Relaxed structures from a DFT study of these cases:
- F in place of one Ta atom 0.6 Å below the N-terminated ε-TaN(10-11) surface
- F in place of one Ta atom 0.9 Å below the N-terminated ε-TaN(10-11) surface
- F in place of one Ta atom 3.3 Å below the N-terminated ε-TaN(10-11) surface
- F in place of one Ta atom 3.7 Å below the N-terminated ε-TaN(10-11) surface

They can include metastable forms, forms that only their symmetry keeps from distorting, and reference structures, such as a clean host or a free molecule. Many lattices were held, and may come from another functional. Learned potentials proposed many of the starting structures, and made any amorphous part.

A slab (1 F, 45 N and 44 Ta atoms), relaxed in rev-vdW-DF2 with the first 33 atoms held:
90
Lattice="9.488 0 0 -3.4012 8.8574 0 0 0 25.2" pbc="T T F"
N 0.359 2.33 5.5
N 5.551 5.282 5.5
N 1.255 8.235 5.5
Ta 6.535 0.306 6.053
Ta 2.239 3.258 6.053
Ta -2.057 6.211 6.053
Ta 0.359 0.523 6.462
N 7.238 2.316 6.462
Ta 5.551 3.475 6.462
N 2.942 5.268 6.462
Ta 1.254 6.428 6.462
N -1.355 8.221 6.462
Ta 3.671 0.74 6.87
Ta -0.625 3.692 6.87
Ta 4.566 6.645 6.87
N 3.864 2.828 7.423
N -0.433 5.78 7.423
N 4.759 8.732 7.423
N 5.551 0.68 7.949
N 1.254 3.633 7.949
N 6.446 6.585 7.949
Ta 7.431 1.608 8.502
Ta 3.134 4.561 8.502
Ta -1.162 7.513 8.502
N 2.942 0.666 8.91
Ta 1.254 1.825 8.91
N -1.355 3.619 8.91
Ta 6.446 4.778 8.91
N 3.837 6.571 8.91
Ta 2.15 7.73 8.91
Ta 4.566 2.043 9.318
Ta 0.27 4.995 9.318
Ta 5.462 7.948 9.318
N -0.433 1.181 9.871
N 4.766 4.13 9.882
N 0.468 7.081 9.875
N 6.444 1.983 10.408
N 2.151 4.93 10.402
N -2.146 7.882 10.4
Ta -0.263 8.813 10.947
Ta 8.323 2.92 10.957
Ta 4.038 5.865 10.958
Ta 2.156 3.121 11.348
Ta 6.441 0.172 11.352
N 3.844 1.966 11.361
N -0.46 4.927 11.364
Ta -2.145 6.081 11.362
N 4.726 7.879 11.357
Ta 0.268 0.394 11.759
Ta 5.474 3.36 11.804
Ta 1.166 6.292 11.78
N 0.467 2.487 12.305
N 5.673 5.442 12.349
N 1.362 8.373 12.319
N 2.153 0.32 12.832
N 3.046 6.222 12.839
N 7.347 3.3 12.872
Ta 4.034 1.249 13.403
Ta -0.257 4.213 13.428
Ta 4.929 7.183 13.413
N 9.028 0.322 13.786
Ta 7.347 1.473 13.8
N 4.751 3.275 13.825
Ta 3.048 4.412 13.789
N 0.43 6.208 13.845
Ta -1.26 7.38 13.809
Ta 1.152 1.693 14.194
Ta 2.06 7.564 14.229
Ta 6.392 4.719 14.347
N 6.528 6.778 14.709
N 5.655 0.797 14.751
N 1.366 3.78 14.76
N 3.026 1.577 15.24
N -1.2 4.505 15.314
N 3.965 7.48 15.333
Ta 4.923 2.603 15.888
Ta 6.025 8.493 15.921
Ta 0.641 5.514 15.963
N 0.396 1.699 16.196
Ta 8.14 2.676 16.172
N 5.447 4.521 16.216
Ta 3.836 5.588 16.183
Ta -0.378 8.63 16.25
N 1.348 7.525 16.283
Ta 2.107 2.984 16.55
Ta 6.364 0.102 16.55
N 6.502 1.978 17.117
N 2.255 4.848 17.137
N -1.999 8.132 17.114
F -0.317 5.709 17.631

A slab (1 F, 45 N and 44 Ta atoms), relaxed in rev-vdW-DF2 with the first 33 atoms held:
90
Lattice="9.488 0 0 -3.4012 8.8574 0 0 0 25.2" pbc="T T F"
N 0.359 2.33 5.5
N 5.551 5.282 5.5
N 1.255 8.235 5.5
Ta 6.535 0.306 6.053
Ta 2.239 3.258 6.053
Ta -2.057 6.211 6.053
Ta 0.359 0.523 6.462
N 7.238 2.316 6.462
Ta 5.551 3.475 6.462
N 2.942 5.268 6.462
Ta 1.254 6.428 6.462
N -1.355 8.221 6.462
Ta 3.671 0.74 6.87
Ta -0.625 3.692 6.87
Ta 4.566 6.645 6.87
N 3.864 2.828 7.423
N -0.433 5.78 7.423
N 4.759 8.732 7.423
N 5.551 0.68 7.949
N 1.254 3.633 7.949
N 6.446 6.585 7.949
Ta 7.431 1.608 8.502
Ta 3.134 4.561 8.502
Ta -1.162 7.513 8.502
N 2.942 0.666 8.91
Ta 1.254 1.825 8.91
N -1.355 3.619 8.91
Ta 6.446 4.778 8.91
N 3.837 6.571 8.91
Ta 2.15 7.73 8.91
Ta 4.566 2.043 9.318
Ta 0.27 4.995 9.318
Ta 5.462 7.948 9.318
N -0.434 1.181 9.87
N 4.765 4.131 9.882
N 0.469 7.081 9.874
N 6.443 1.985 10.408
N 2.152 4.929 10.403
N -2.145 7.882 10.398
Ta -0.261 8.815 10.947
Ta 8.322 2.919 10.954
Ta 4.038 5.865 10.96
Ta 6.445 0.175 11.351
N 3.844 1.968 11.362
Ta 2.157 3.12 11.35
N -0.461 4.927 11.362
Ta -2.149 6.08 11.36
N 4.727 7.878 11.362
Ta 0.267 0.392 11.758
Ta 5.469 3.363 11.803
Ta 1.173 6.295 11.774
N 0.464 2.485 12.307
N 1.37 8.379 12.318
N 5.67 5.446 12.357
N 2.153 0.318 12.827
N 3.048 6.229 12.848
N 7.343 3.296 12.87
Ta 4.039 1.251 13.408
Ta -0.269 4.21 13.421
Ta 4.928 7.186 13.426
N 9.025 0.317 13.789
Ta 7.343 1.473 13.803
N 4.754 3.274 13.829
Ta 3.053 4.418 13.798
N 0.439 6.217 13.804
Ta -1.26 7.378 13.798
Ta 1.155 1.677 14.189
Ta 2.074 7.592 14.238
Ta 6.391 4.71 14.346
N 1.365 3.763 14.743
N 6.532 6.766 14.701
N 5.647 0.801 14.759
N 3.03 1.583 15.253
N -1.195 4.541 15.336
N 4.01 7.483 15.438
Ta 0.719 5.528 15.825
Ta 4.945 2.569 15.891
Ta 6.084 8.456 15.901
N 0.411 1.661 16.201
Ta 8.169 2.69 16.166
N 5.455 4.509 16.225
Ta 3.85 5.56 16.205
N 1.318 7.489 16.233
Ta -0.369 8.61 16.223
Ta 2.068 2.996 16.55
Ta 6.359 0.06 16.694
N 6.546 1.996 17.097
N 2.198 4.871 17.132
N -1.962 8.034 17.113
F 3.263 8.052 18.374

A slab (1 F, 45 N and 44 Ta atoms), relaxed in rev-vdW-DF2 with the first 33 atoms held:
90
Lattice="9.488 0 0 -3.4012 8.8574 0 0 0 25.2" pbc="T T F"
N 0.359 2.33 5.5
N 5.551 5.282 5.5
N 1.255 8.235 5.5
Ta 6.535 0.306 6.053
Ta 2.239 3.258 6.053
Ta -2.057 6.211 6.053
Ta 0.359 0.523 6.462
N 7.238 2.316 6.462
Ta 5.551 3.475 6.462
N 2.942 5.268 6.462
Ta 1.254 6.428 6.462
N -1.355 8.221 6.462
Ta 3.671 0.74 6.87
Ta -0.625 3.692 6.87
Ta 4.566 6.645 6.87
N 3.864 2.828 7.423
N -0.433 5.78 7.423
N 4.759 8.732 7.423
N 5.551 0.68 7.949
N 1.254 3.633 7.949
N 6.446 6.585 7.949
Ta 7.431 1.608 8.502
Ta 3.134 4.561 8.502
Ta -1.162 7.513 8.502
N 2.942 0.666 8.91
Ta 1.254 1.825 8.91
N -1.355 3.619 8.91
Ta 6.446 4.778 8.91
N 3.837 6.571 8.91
Ta 2.15 7.73 8.91
Ta 4.566 2.043 9.318
Ta 0.27 4.995 9.318
Ta 5.462 7.948 9.318
N -0.43 1.179 9.874
N 4.763 4.133 9.876
N 0.468 7.084 9.88
N 6.444 1.98 10.404
N 2.15 4.933 10.408
N -2.14 7.887 10.403
Ta 8.327 2.918 10.948
Ta 4.032 5.87 10.952
Ta -0.257 8.824 10.955
Ta 6.44 0.171 11.354
N 3.841 1.973 11.37
Ta 2.153 3.125 11.355
N -0.453 4.923 11.37
Ta -2.13 6.095 11.386
N 4.731 7.878 11.365
Ta 0.283 0.397 11.764
Ta 5.467 3.353 11.774
Ta 1.169 6.299 11.787
N 0.468 2.483 12.313
N 5.66 5.442 12.323
N 1.361 8.385 12.315
N 7.344 3.278 12.844
N 2.167 0.321 12.867
N 3.056 6.226 12.854
Ta 4.035 1.278 13.431
Ta -0.267 4.21 13.421
Ta 4.946 7.174 13.413
N 9.042 0.314 13.765
Ta 7.358 1.465 13.791
N 4.753 3.283 13.827
Ta 3.038 4.42 13.833
N 0.441 6.227 13.839
Ta -1.249 7.371 13.801
Ta 1.162 1.692 14.215
Ta 6.345 4.658 14.219
Ta 2.082 7.582 14.231
N 5.648 0.823 14.761
N 1.309 3.784 14.779
N 6.563 6.747 14.782
N 3.045 1.721 15.231
N -1.28 4.53 15.269
N 3.978 7.543 15.298
Ta 4.912 2.65 15.922
Ta 0.642 5.634 15.93
Ta 5.827 8.556 15.949
Ta 8.216 2.69 16.166
Ta 3.738 5.659 16.225
N 0.46 1.599 16.288
N 5.549 4.67 16.275
N 1.59 7.363 16.31
Ta 6.281 0.119 16.542
Ta 2.081 3.009 16.513
Ta 7.168 6.002 16.596
N 6.61 2.105 17.052
N 2.166 4.873 17.171
F 4.496 0.97 17.353
N 6.375 7.504 17.471

A slab (1 F, 45 N and 44 Ta atoms), relaxed in rev-vdW-DF2 with the first 33 atoms held:
90
Lattice="9.488 0 0 -3.4012 8.8574 0 0 0 25.2" pbc="T T F"
N 0.359 2.33 5.5
N 5.551 5.282 5.5
N 1.255 8.235 5.5
Ta 6.535 0.306 6.053
Ta 2.239 3.258 6.053
Ta -2.057 6.211 6.053
Ta 0.359 0.523 6.462
N 7.238 2.316 6.462
Ta 5.551 3.475 6.462
N 2.942 5.268 6.462
Ta 1.254 6.428 6.462
N -1.355 8.221 6.462
Ta 3.671 0.74 6.87
Ta -0.625 3.692 6.87
Ta 4.566 6.645 6.87
N 3.864 2.828 7.423
N -0.433 5.78 7.423
N 4.759 8.732 7.423
N 5.551 0.68 7.949
N 1.254 3.633 7.949
N 6.446 6.585 7.949
Ta 7.431 1.608 8.502
Ta 3.134 4.561 8.502
Ta -1.162 7.513 8.502
N 2.942 0.666 8.91
Ta 1.254 1.825 8.91
N -1.355 3.619 8.91
Ta 6.446 4.778 8.91
N 3.837 6.571 8.91
Ta 2.15 7.73 8.91
Ta 4.566 2.043 9.318
Ta 0.27 4.995 9.318
Ta 5.462 7.948 9.318
N -0.43 1.181 9.875
N 4.764 4.131 9.876
N 0.467 7.083 9.88
N 6.444 1.979 10.406
N 2.15 4.933 10.404
N -2.142 7.888 10.405
Ta 4.033 5.87 10.946
Ta 8.328 2.918 10.954
Ta -0.265 8.824 10.955
Ta 6.436 0.167 11.347
N 3.837 1.974 11.371
Ta 2.152 3.129 11.358
N -0.452 4.921 11.38
Ta -2.125 6.095 11.386
N 4.731 7.882 11.358
Ta 0.282 0.403 11.765
Ta 5.468 3.354 11.774
Ta 1.164 6.292 11.782
N 0.474 2.49 12.328
N 5.666 5.441 12.318
N 1.354 8.381 12.308
N 3.057 6.232 12.837
N 2.162 0.323 12.878
N 7.347 3.281 12.854
Ta 4.027 1.265 13.429
Ta -0.264 4.208 13.445
Ta 4.949 7.172 13.392
N 9.038 0.32 13.763
Ta 7.343 1.464 13.801
N 4.745 3.293 13.805
Ta 3.038 4.439 13.818
N 0.436 6.212 13.836
Ta -1.244 7.373 13.821
Ta 1.164 1.696 14.236
Ta 6.366 4.661 14.223
Ta 2.064 7.572 14.217
N 5.627 0.805 14.74
N 1.336 3.802 14.792
N 6.554 6.743 14.77
N 3.975 7.525 15.243
N 3.071 1.695 15.287
N -1.255 4.493 15.363
Ta 4.9 2.683 15.845
Ta 0.669 5.613 15.922
Ta 5.789 8.587 15.917
Ta 8.096 2.617 16.196
Ta 3.745 5.674 16.234
N 0.406 1.642 16.3
N 5.555 4.687 16.27
N 1.608 7.405 16.361
Ta 6.346 0.065 16.496
Ta 2.095 3.018 16.531
Ta 7.112 6.033 16.622
N 6.404 1.985 17.115
N 2.195 4.89 17.185
N 6.203 7.475 17.456
F -0.629 5.822 17.673

A slab (1 F, 45 N and 44 Ta atoms), relaxed in rev-vdW-DF2 with the first 33 atoms held:
90
Lattice="9.488 0 0 -3.4012 8.8574 0 0 0 25.2" pbc="T T F"
N 0.359 2.33 5.5
N 5.551 5.282 5.5
N 1.255 8.235 5.5
Ta 6.535 0.306 6.053
Ta 2.239 3.258 6.053
Ta -2.057 6.211 6.053
Ta 0.359 0.523 6.462
N 7.238 2.316 6.462
Ta 5.551 3.475 6.462
N 2.942 5.268 6.462
Ta 1.254 6.428 6.462
N -1.355 8.221 6.462
Ta 3.671 0.74 6.87
Ta -0.625 3.692 6.87
Ta 4.566 6.645 6.87
N 3.864 2.828 7.423
N -0.433 5.78 7.423
N 4.759 8.732 7.423
N 5.551 0.68 7.949
N 1.254 3.633 7.949
N 6.446 6.585 7.949
Ta 7.431 1.608 8.502
Ta 3.134 4.561 8.502
Ta -1.162 7.513 8.502
N 2.942 0.666 8.91
Ta 1.254 1.825 8.91
N -1.355 3.619 8.91
Ta 6.446 4.778 8.91
N 3.837 6.571 8.91
Ta 2.15 7.73 8.91
Ta 4.566 2.043 9.318
Ta 0.27 4.995 9.318
Ta 5.462 7.948 9.318
N -0.432 1.184 9.873
N 4.761 4.123 9.866
N 0.474 7.09 9.907
N 6.448 1.975 10.401
N 2.151 4.919 10.414
N -2.175 7.891 10.394
Ta 4.039 5.864 10.946
Ta 3.129 0.014 10.955
Ta 8.319 2.919 10.953
N 3.861 1.981 11.348
Ta -2.211 6.026 11.327
Ta 6.461 0.17 11.36
Ta 2.152 3.107 11.372
N -0.468 4.888 11.376
N 4.741 7.872 11.36
Ta 0.292 0.419 11.775
Ta 5.466 3.346 11.773
Ta 1.216 6.26 11.816
F -0.723 7.151 12.221
N 0.441 2.51 12.321
N 5.653 5.424 12.319
N 1.379 8.385 12.316
N 2.147 0.499 12.801
N 7.34 3.276 12.843
N 3.091 6.23 12.838
Ta 4.032 1.249 13.4
Ta -0.245 4.218 13.442
Ta 4.958 7.168 13.418
N 9.063 0.304 13.801
Ta 7.372 1.469 13.797
N 4.733 3.25 13.81
Ta 3.057 4.423 13.814
N 0.599 6.097 13.865
Ta 1.177 1.687 14.195
Ta 6.353 4.622 14.233
Ta 2.078 7.589 14.218
N 5.677 0.832 14.759
N 1.386 3.731 14.782
N 6.536 6.709 14.776
N 3.045 1.527 15.287
N -1.236 4.564 15.312
N 3.946 7.495 15.283
Ta 4.969 2.608 15.884
Ta 0.72 5.584 15.851
Ta 5.865 8.567 15.876
Ta 8.192 2.692 16.207
Ta 3.908 5.636 16.221
N 0.448 1.664 16.286
N 5.627 4.575 16.29
N 1.364 7.577 16.279
Ta -0.33 8.647 16.342
Ta 6.416 0.119 16.537
Ta -2.243 6.053 16.456
Ta 2.106 3.02 16.573
N 6.559 2.015 17.112
N 2.266 4.935 17.103
N -2.042 7.949 17.053

A slab (1 F, 45 N and 44 Ta atoms), relaxed in rev-vdW-DF2 with the first 33 atoms held:
90
Lattice="9.488 0 0 -3.4012 8.8574 0 0 0 25.2" pbc="T T F"
N 0.359 2.33 5.5
N 5.551 5.282 5.5
N 1.255 8.235 5.5
Ta 6.535 0.306 6.053
Ta 2.239 3.258 6.053
Ta -2.057 6.211 6.053
Ta 0.359 0.523 6.462
N 7.238 2.316 6.462
Ta 5.551 3.475 6.462
N 2.942 5.268 6.462
Ta 1.254 6.428 6.462
N -1.355 8.221 6.462
Ta 3.671 0.74 6.87
Ta -0.625 3.692 6.87
Ta 4.566 6.645 6.87
N 3.864 2.828 7.423
N -0.433 5.78 7.423
N 4.759 8.732 7.423
N 5.551 0.68 7.949
N 1.254 3.633 7.949
N 6.446 6.585 7.949
Ta 7.431 1.608 8.502
Ta 3.134 4.561 8.502
Ta -1.162 7.513 8.502
N 2.942 0.666 8.91
Ta 1.254 1.825 8.91
N -1.355 3.619 8.91
Ta 6.446 4.778 8.91
N 3.837 6.571 8.91
Ta 2.15 7.73 8.91
Ta 4.566 2.043 9.318
Ta 0.27 4.995 9.318
Ta 5.462 7.948 9.318
N -0.43 1.18 9.883
N 4.759 4.133 9.874
N 0.465 7.081 9.872
N 6.44 1.972 10.407
N 2.146 4.925 10.41
N -2.13 7.882 10.389
Ta 8.311 2.918 10.955
Ta 4.029 5.87 10.953
Ta -0.277 8.846 10.958
N 3.852 1.996 11.342
Ta -2.139 6.018 11.31
Ta 6.432 0.169 11.367
Ta 2.144 3.118 11.367
N -0.468 4.924 11.368
N 4.74 7.887 11.396
Ta 0.288 0.45 11.777
Ta 5.459 3.356 11.773
Ta 1.159 6.297 11.79
N 0.427 2.52 12.319
N 5.638 5.403 12.336
N 1.323 8.392 12.319
N 2.169 0.501 12.791
F -2.557 7.413 12.792
N 7.32 3.292 12.852
N 3.043 6.242 12.85
Ta 4.002 1.283 13.385
Ta -0.293 4.242 13.441
Ta 4.875 7.162 13.471
N 8.998 0.329 13.816
Ta 7.319 1.487 13.811
N 4.704 3.257 13.819
Ta 3.027 4.43 13.812
N 0.422 6.202 13.802
Ta 1.142 1.695 14.201
Ta 2.006 7.597 14.204
Ta 6.298 4.627 14.271
N 5.621 0.837 14.761
N 1.331 3.772 14.763
N 6.341 6.672 14.97
N 2.996 1.54 15.286
N -1.295 4.575 15.331
N 3.859 7.507 15.287
Ta 0.639 5.621 15.829
Ta 4.904 2.603 15.906
Ta 5.807 8.582 15.904
Ta 8.134 2.697 16.223
Ta 3.866 5.636 16.228
N 1.26 7.614 16.244
N 0.404 1.682 16.294
N 5.557 4.534 16.341
Ta -0.43 8.671 16.366
Ta 6.344 0.117 16.545
Ta -2.298 6.026 16.55
Ta 2.052 3.064 16.556
N 6.504 2.005 17.129
N 2.19 4.986 17.078
N -2.122 7.948 17.106

A slab (1 F, 45 N and 44 Ta atoms), relaxed in rev-vdW-DF2 with the first 33 atoms held:
90
Lattice="9.488 0 0 -3.4012 8.8574 0 0 0 25.2" pbc="T T F"
N 0.359 2.33 5.5
N 5.551 5.282 5.5
N 1.255 8.235 5.5
Ta 6.535 0.306 6.053
Ta 2.239 3.258 6.053
Ta -2.057 6.211 6.053
Ta 0.359 0.523 6.462
N 7.238 2.316 6.462
Ta 5.551 3.475 6.462
N 2.942 5.268 6.462
Ta 1.254 6.428 6.462
N -1.355 8.221 6.462
Ta 3.671 0.74 6.87
Ta -0.625 3.692 6.87
Ta 4.566 6.645 6.87
N 3.864 2.828 7.423
N -0.433 5.78 7.423
N 4.759 8.732 7.423
N 5.551 0.68 7.949
N 1.254 3.633 7.949
N 6.446 6.585 7.949
Ta 7.431 1.608 8.502
Ta 3.134 4.561 8.502
Ta -1.162 7.513 8.502
N 2.942 0.666 8.91
Ta 1.254 1.825 8.91
N -1.355 3.619 8.91
Ta 6.446 4.778 8.91
N 3.837 6.571 8.91
Ta 2.15 7.73 8.91
Ta 4.566 2.043 9.318
Ta 0.27 4.995 9.318
Ta 5.462 7.948 9.318
N -0.431 1.178 9.879
N 4.762 4.143 9.874
N 0.463 7.082 9.88
N 6.446 1.97 10.391
N 2.152 4.918 10.393
N -2.137 7.889 10.408
Ta 4.036 5.87 10.947
Ta 8.306 2.908 10.963
Ta -0.233 8.856 11.03
Ta 6.433 0.101 11.329
N 3.794 2.023 11.253
Ta -2.138 6.082 11.35
Ta 2.137 3.112 11.355
N -0.466 4.904 11.366
N 4.734 7.862 11.359
Ta 0.263 0.389 11.789
Ta 5.379 3.37 11.8
Ta 1.174 6.262 11.771
N 0.466 2.469 12.344
N 5.662 5.457 12.312
N 1.365 8.253 12.278
F 5.678 1.522 12.678
N 2.113 0.341 12.827
N 7.358 3.297 12.862
N 3.061 6.241 12.858
Ta -0.258 4.201 13.43
Ta 4.931 7.177 13.425
N 9.059 0.33 13.849
N 4.757 3.398 13.841
Ta 3.066 4.449 13.821
N 0.449 6.216 13.815
Ta -1.227 7.413 13.799
Ta 7.395 1.48 13.897
Ta 1.242 1.642 14.238
Ta 6.382 4.688 14.219
Ta 2.056 7.648 14.204
N 1.37 3.755 14.764
N 6.571 6.767 14.759
N 5.739 0.776 14.89
N -1.232 4.556 15.32
N 3.949 7.489 15.313
N 3.061 1.624 15.553
Ta 4.963 2.622 15.766
Ta 0.659 5.612 15.886
Ta 5.869 8.551 15.916
Ta 3.891 5.65 16.238
Ta -0.422 8.582 16.218
N 0.42 1.683 16.322
Ta 8.173 2.705 16.263
N 5.635 4.631 16.257
N 1.337 7.597 16.272
Ta 6.423 0.09 16.612
Ta 2.018 3.105 16.58
Ta -2.201 6.045 16.553
N 6.488 2.007 17.117
N 2.227 5.011 17.13
N -2.061 7.928 17.154

A slab (1 F, 45 N and 44 Ta atoms), relaxed in rev-vdW-DF2 with the first 33 atoms held:
90
Lattice="9.488 0 0 -3.4012 8.8574 0 0 0 25.2" pbc="T T F"
N 0.359 2.33 5.5
N 5.551 5.282 5.5
N 1.255 8.235 5.5
Ta 6.535 0.306 6.053
Ta 2.239 3.258 6.053
Ta -2.057 6.211 6.053
Ta 0.359 0.523 6.462
N 7.238 2.316 6.462
Ta 5.551 3.475 6.462
N 2.942 5.268 6.462
Ta 1.254 6.428 6.462
N -1.355 8.221 6.462
Ta 3.671 0.74 6.87
Ta -0.625 3.692 6.87
Ta 4.566 6.645 6.87
N 3.864 2.828 7.423
N -0.433 5.78 7.423
N 4.759 8.732 7.423
N 5.551 0.68 7.949
N 1.254 3.633 7.949
N 6.446 6.585 7.949
Ta 7.431 1.608 8.502
Ta 3.134 4.561 8.502
Ta -1.162 7.513 8.502
N 2.942 0.666 8.91
Ta 1.254 1.825 8.91
N -1.355 3.619 8.91
Ta 6.446 4.778 8.91
N 3.837 6.571 8.91
Ta 2.15 7.73 8.91
Ta 4.566 2.043 9.318
Ta 0.27 4.995 9.318
Ta 5.462 7.948 9.318
N -0.439 1.18 9.864
N 4.768 4.135 9.879
N 0.465 7.091 9.883
N 6.443 1.978 10.414
N 2.157 4.916 10.398
N -2.154 7.88 10.408
Ta 8.326 2.915 10.947
Ta 4.033 5.857 10.954
Ta -0.263 8.852 11.034
N 3.871 1.968 11.258
Ta 2.187 3.096 11.322
Ta 6.398 0.169 11.377
N -0.451 4.921 11.362
Ta -2.143 6.07 11.357
N 4.691 7.87 11.357
Ta 0.216 0.375 11.761
Ta 5.439 3.311 11.815
Ta 1.181 6.289 11.778
N 0.462 2.487 12.293
N 5.663 5.443 12.319
N 1.34 8.332 12.316
N 1.985 0.24 12.798
N 7.357 3.29 12.836
N 3.054 6.227 12.869
F 2.787 2.401 13.363
Ta -0.237 4.211 13.415
Ta 4.904 7.161 13.419
N 8.97 0.297 13.825
Ta 7.317 1.488 13.828
N 0.454 6.233 13.818
Ta -1.241 7.4 13.802
N 4.877 3.332 13.872
Ta 3.128 4.43 13.862
Ta 1.083 1.61 14.223
Ta 6.414 4.681 14.212
Ta 2.038 7.671 14.199
N 1.343 3.795 14.777
N 6.564 6.761 14.761
N 5.673 0.825 14.855
N -1.214 4.567 15.317
N 3.922 7.495 15.29
Ta 5.038 2.603 15.814
Ta 0.691 5.598 15.875
Ta 5.844 8.512 15.902
Ta 8.186 2.692 16.215
Ta 3.915 5.674 16.24
N 0.42 1.644 16.265
N 5.663 4.6 16.292
N 1.315 7.61 16.271
Ta -0.428 8.667 16.306
Ta 6.443 0.075 16.6
Ta 2.067 2.969 16.571
Ta -2.2 6.05 16.567
N 3.534 1.677 16.947
N 6.576 1.974 17.138
N 2.283 4.92 17.089
N -2.058 7.932 17.163
